Relaxed surfaces of TiGeNi (F-43m)

Miller indices refer to the conventional cell with roughly a = 5.6 Å. A slab's termination, or an adsorbate's site, needn't be the most stable one. Unless it was free, the lattice is the bulk crystal's, which may come from another functional.

A (111) slab (5 Ge, 5 Ni and 5 Ti atoms), relaxed in r2SCAN+rVV10 with the first 5 atoms held:
15
Lattice="3.9623 0 0 -1.9811 3.4314 0 0 0 29.2583" pbc="T T F"
Ti 0 2.288 12.203
Ge 0 0 13.82
Ni 0 2.288 14.629
Ti 1.981 1.144 15.438
Ge 0 2.288 17.056
Ge 0 2.288 7.616
Ni 1.981 1.144 8.165
Ti 0 0 8.951
Ge 1.981 1.144 10.599
Ni 0 0 11.399
Ni 1.981 1.144 17.865
Ti 0 0 18.68
Ge 1.981 1.144 20.304
Ni 0 0 21.14
Ti 0 2.288 21.812

A (100) slab (12 Ge, 12 Ni and 12 Ti atoms), relaxed in r2SCAN+rVV10:
36
Lattice="5.6035 0 0 0 5.6035 0 0 0 31.5105" pbc="T T F"
Ni 1.401 4.203 7.532
Ge 2.831 0.029 8.695
Ge 5.574 2.773 8.695
Ti 5.545 0.059 8.78
Ti 2.86 2.743 8.78
Ni 1.401 1.401 10.172
Ni 4.203 4.203 10.172
Ti 2.802 0 11.549
Ti 0 2.802 11.549
Ge 5.602 0.002 11.555
Ge 2.803 2.8 11.555
Ni 1.401 4.203 12.95
Ni 4.203 1.401 12.952
Ge 2.802 0 14.354
Ge 0 2.802 14.354
Ti 2.801 2.802 14.354
Ti 0.001 5.603 14.354
Ni 1.401 1.401 15.755
Ni 4.203 4.203 15.755
Ge 0 0 17.156
Ti 2.802 0.001 17.157
Ge 2.802 2.802 17.156
Ti 5.603 2.801 17.157
Ni 4.203 1.401 18.561
Ni 1.401 4.203 18.559
Ti 0 0 19.962
Ge 0.002 2.803 19.956
Ti 2.802 2.802 19.962
Ge 2.8 5.602 19.956
Ni 1.401 1.401 21.339
Ni 4.203 4.203 21.339
Ti 0.059 2.86 22.73
Ti 2.743 5.545 22.73
Ge 2.773 2.831 22.816
Ge 0.029 5.574 22.816
Ni 4.203 1.401 23.978

A (110) slab (8 Ge, 8 Ni and 8 Ti atoms), relaxed in r2SCAN+rVV10:
24
Lattice="3.9623 0 0 0 5.6035 0 0 0 28.5679" pbc="T T F"
Ni 1.981 1.38 7.436
Ge 0 2.73 7.367
Ti 0 5.566 7.388
Ge 1.981 0.001 9.332
Ti 1.981 2.816 9.322
Ni 0 4.241 9.328
Ti 0 0.02 11.312
Ni 1.981 1.408 11.314
Ge 0 2.816 11.313
Ge 1.981 0.011 13.296
Ti 1.981 2.814 13.293
Ni 0 4.216 13.293
Ti 0 0.012 15.275
Ni 1.981 1.415 15.274
Ge 0 2.813 15.272
Ge 1.981 0.014 17.255
Ti 1.981 2.822 17.256
Ni 0 4.209 17.254
Ti 0 0.014 19.246
Ni 1.981 1.439 19.239
Ge 0 2.803 19.236
Ni 0 4.181 21.132
Ti 1.981 2.764 21.18
Ge 1.981 5.532 21.201

A (331) slab (10 Ge, 10 Ni and 10 Ti atoms), relaxed in r2SCAN+rVV10 with the first 12 atoms held:
30
Lattice="3.9623 0 0 1.9811 8.6356 0 0 0 26.9125" pbc="T T F"
Ge 3.962 3.636 11.207
Ni 1.981 2.273 11.528
Ti 3.962 0.909 11.849
Ge 1.981 6.818 12.492
Ni 3.962 5.454 12.813
Ti 1.981 4.091 13.135
Ge 1.981 1.364 13.778
Ni 0 0 14.099
Ti 3.962 7.272 14.42
Ge 3.962 4.545 15.063
Ni 1.981 3.182 15.385
Ti 3.962 1.818 15.706
Ge 3.962 2.477 7.584
Ni 1.981 1.28 7.781
Ti 1.981 8.479 8.062
Ge 1.981 5.846 8.669
Ni 3.962 4.524 8.915
Ti 1.981 3.194 9.236
Ge 1.981 0.427 9.948
Ni 1.981 7.721 10.258
Ti 3.962 6.347 10.55
Ge 1.981 7.743 16.367
Ni 3.962 6.393 16.664
Ti 1.981 5.011 16.971
Ge 1.981 2.221 17.634
Ni 3.962 0.891 17.994
Ti 3.962 8.137 18.3
Ge 3.962 5.396 18.904
Ni 1.981 4.057 19.134
Ti 3.962 2.758 19.429
